Relaxed structures: I41/amd ZrSiO4(100) on P42/mnm MgF2(110)

1 cell of ZrSiO4(100) on 2 of MgF2(110), with [001] along [001]; the film is strained by +1.1% and −1.8% in the plane and +0.2% along its normal. The learned potential PET-MAD placed the film on the substrate, for up to three pairs of terminations. DFT then relaxed up to 6 Å on each side of the interface, with the rest of the substrate held and the rest of the film rigid, and the same atoms of each slab alone.

The interface (48 F, 24 Mg, 48 O, 12 Si and 12 Zr atoms), relaxed in r2SCAN+rVV10:
144
Lattice="6.0533 0 0 0 6.4861 0 0 0 51.84" pbc="T T F"
F 3.024 0.006 6.51
F 6.051 0.006 6.51
Mg 1.512 0.001 7.661
Mg 4.538 0.001 7.661
F 1.515 2.018 7.708
F 4.542 2.018 7.708
F 1.515 4.469 7.697
F 4.542 4.469 7.697
Mg 0.002 3.244 7.916
Mg 3.028 3.244 7.916
F 3.025 6.482 9.067
F 6.051 6.482 9.067
F 0 3.248 9.823
F 3.027 3.248 9.823
Mg 0 0 11.039
Mg 3.027 0 11.039
F 1.514 1.288 11.072
F 4.54 1.288 11.072
Mg 1.513 3.245 11.12
Mg 4.54 3.245 11.12
F 1.514 5.201 11.078
F 4.541 5.201 11.078
F 0 3.243 12.37
F 3.027 3.243 12.37
F 0 0 13.054
F 3.027 0 13.054
Mg 1.513 0 14.334
Mg 4.54 0 14.334
F 1.513 1.963 14.334
F 4.54 1.963 14.334
Mg 0 3.243 14.334
Mg 3.027 3.243 14.334
F 1.513 4.523 14.334
F 4.54 4.523 14.334
F 0 0 15.613
F 3.027 0 15.613
F 0 3.243 16.297
F 3.027 3.243 16.297
Mg 0 0 17.577
Mg 3.027 0 17.577
F 1.513 1.28 17.577
F 4.54 1.28 17.577
Mg 1.513 3.243 17.577
Mg 4.54 3.243 17.577
F 1.513 5.206 17.577
F 4.54 5.206 17.577
F 0 3.243 18.856
F 3.027 3.243 18.856
F 0 0 19.54
F 3.027 0 19.54
Mg 3.012 3.232 20.84
F 1.529 4.514 20.751
F 4.525 4.509 20.83
Mg 1.535 6.468 20.802
Mg 4.512 6.477 20.835
F 1.496 1.946 20.853
F 4.557 1.961 20.909
Mg 0.017 3.263 20.857
F 0.02 6.303 22.009
F 2.987 0 22.186
F 2.962 3.337 22.79
F 0.075 3.395 22.883
F 4.737 1.129 23.838
Mg 4.529 3.154 23.944
Mg 6.051 6.251 23.868
F 1.25 1.211 24.164
Mg 2.986 0.226 24.301
F 1.541 5.191 24.291
Mg 1.548 3.199 24.434
F 4.467 5.2 24.372
F 3.211 2.389 25.035
F 5.73 3.232 25.507
O 2.757 0.145 26.409
O 1.832 3.581 26.527
Si 1.561 0.185 27.508
O 0.429 1.378 27.498
O 0.367 5.536 27.465
Zr 0.027 3.445 27.615
Si 2.999 3.45 27.619
O 4.142 4.622 27.606
Zr 4.513 0.2 27.726
O 4.096 2.232 27.657
O 2.526 0.163 28.841
O 1.964 3.438 28.901
O 4.939 0.184 29.728
O 5.618 3.435 29.716
Zr 2.969 0.185 30.939
O 1.044 1.387 30.942
O 3.446 2.22 30.938
Zr 1.499 3.43 30.936
Si 4.534 3.429 30.928
O 3.446 4.637 30.942
O 1.044 5.472 30.949
Si 6.012 0.187 30.956
O 4.936 0.188 32.158
O 5.59 3.428 32.158
O 2.563 0.185 33.025
O 1.91 3.431 33.026
Si 1.494 0.186 34.246
Zr 4.513 0.187 34.246
O 0.399 1.383 34.246
O 4.074 2.232 34.246
Si 2.979 3.43 34.246
Zr 6.013 3.43 34.246
O 4.074 4.627 34.246
O 0.397 5.477 34.246
O 2.563 0.185 35.467
O 1.91 3.431 35.466
O 4.936 0.188 36.334
O 5.59 3.429 36.334
Zr 2.987 0.187 37.555
Si 6.006 0.187 37.555
O 1.047 1.384 37.555
O 3.424 2.234 37.554
Zr 1.486 3.43 37.555
Si 4.521 3.429 37.555
O 3.426 4.627 37.555
O 1.048 5.475 37.554
O 4.936 0.188 38.775
O 5.59 3.428 38.775
O 2.563 0.185 39.643
O 1.91 3.431 39.643
Si 1.5 0.185 40.861
Zr 4.534 0.187 40.865
O 0.415 1.389 40.856
O 4.059 2.226 40.856
Si 2.972 3.429 40.861
Zr 5.993 3.429 40.865
O 4.059 4.634 40.857
O 0.413 5.468 40.856
O 2.584 0.187 42.079
O 1.887 3.428 42.079
O 5.005 0.187 42.923
O 5.522 3.428 42.924
Zr 3.065 0.185 44.109
Zr 1.405 3.428 44.111
Si 5.979 0.185 44.275
O 1.081 1.361 44.292
O 3.39 2.254 44.293
Si 4.547 3.427 44.275
O 3.391 4.602 44.29
O 1.082 5.497 44.291
O 4.773 0.185 45.329
O 5.751 3.429 45.331

The strained slab of I41/amd ZrSiO4(100) alone (48 O, 12 Si and 12 Zr atoms), relaxed in r2SCAN+rVV10:
72
Lattice="6.0533 0 0 0 6.4861 0 0 0 32" pbc="T T F"
O 2.727 0.193 6.574
O 1.741 3.436 6.574
Si 1.517 0.193 7.629
O 0.36 1.365 7.613
O 4.108 2.264 7.613
Si 2.951 3.436 7.629
O 4.109 4.608 7.612
O 0.359 5.507 7.612
Zr 4.435 0.193 7.787
Zr 0.033 3.436 7.787
O 2.489 0.193 8.977
O 1.979 3.437 8.977
O 4.91 0.193 9.82
O 5.611 3.437 9.82
Zr 2.963 0.194 11.038
Si 5.996 0.194 11.039
O 1.03 1.399 11.041
O 3.439 2.232 11.042
Zr 1.505 3.437 11.038
Si 4.526 3.437 11.039
O 3.439 4.642 11.043
O 1.029 5.475 11.042
O 4.934 0.196 12.257
O 5.587 3.436 12.257
O 2.561 0.193 13.125
O 1.907 3.438 13.125
Si 1.492 0.194 14.345
Zr 4.511 0.194 14.345
O 0.397 1.391 14.346
O 4.072 2.24 14.345
Si 2.977 3.437 14.345
Zr 6.011 3.437 14.345
O 4.072 4.635 14.346
O 0.395 5.485 14.345
O 2.561 0.192 15.566
O 1.907 3.439 15.566
O 4.934 0.195 16.433
O 5.588 3.436 16.433
Zr 2.985 0.194 17.654
Si 6.003 0.194 17.654
O 1.045 1.392 17.654
O 3.421 2.241 17.654
Zr 1.484 3.437 17.654
Si 4.519 3.437 17.654
O 3.424 4.634 17.654
O 1.045 5.483 17.654
O 4.934 0.196 18.874
O 5.587 3.436 18.875
O 2.561 0.193 19.742
O 1.907 3.438 19.742
Si 1.498 0.193 20.96
Zr 4.532 0.194 20.964
O 0.412 1.397 20.955
O 4.057 2.233 20.956
Si 2.97 3.437 20.961
Zr 5.991 3.437 20.964
O 4.056 4.641 20.956
O 0.411 5.476 20.955
O 2.582 0.194 22.178
O 1.885 3.436 22.178
O 5.003 0.194 23.023
O 5.519 3.435 23.023
Zr 3.063 0.192 24.209
Zr 1.403 3.435 24.21
Si 5.977 0.193 24.374
O 1.079 1.368 24.392
O 3.387 2.261 24.392
Si 4.545 3.435 24.374
O 3.389 4.609 24.389
O 1.08 5.505 24.391
O 4.771 0.192 25.428
O 5.749 3.437 25.43
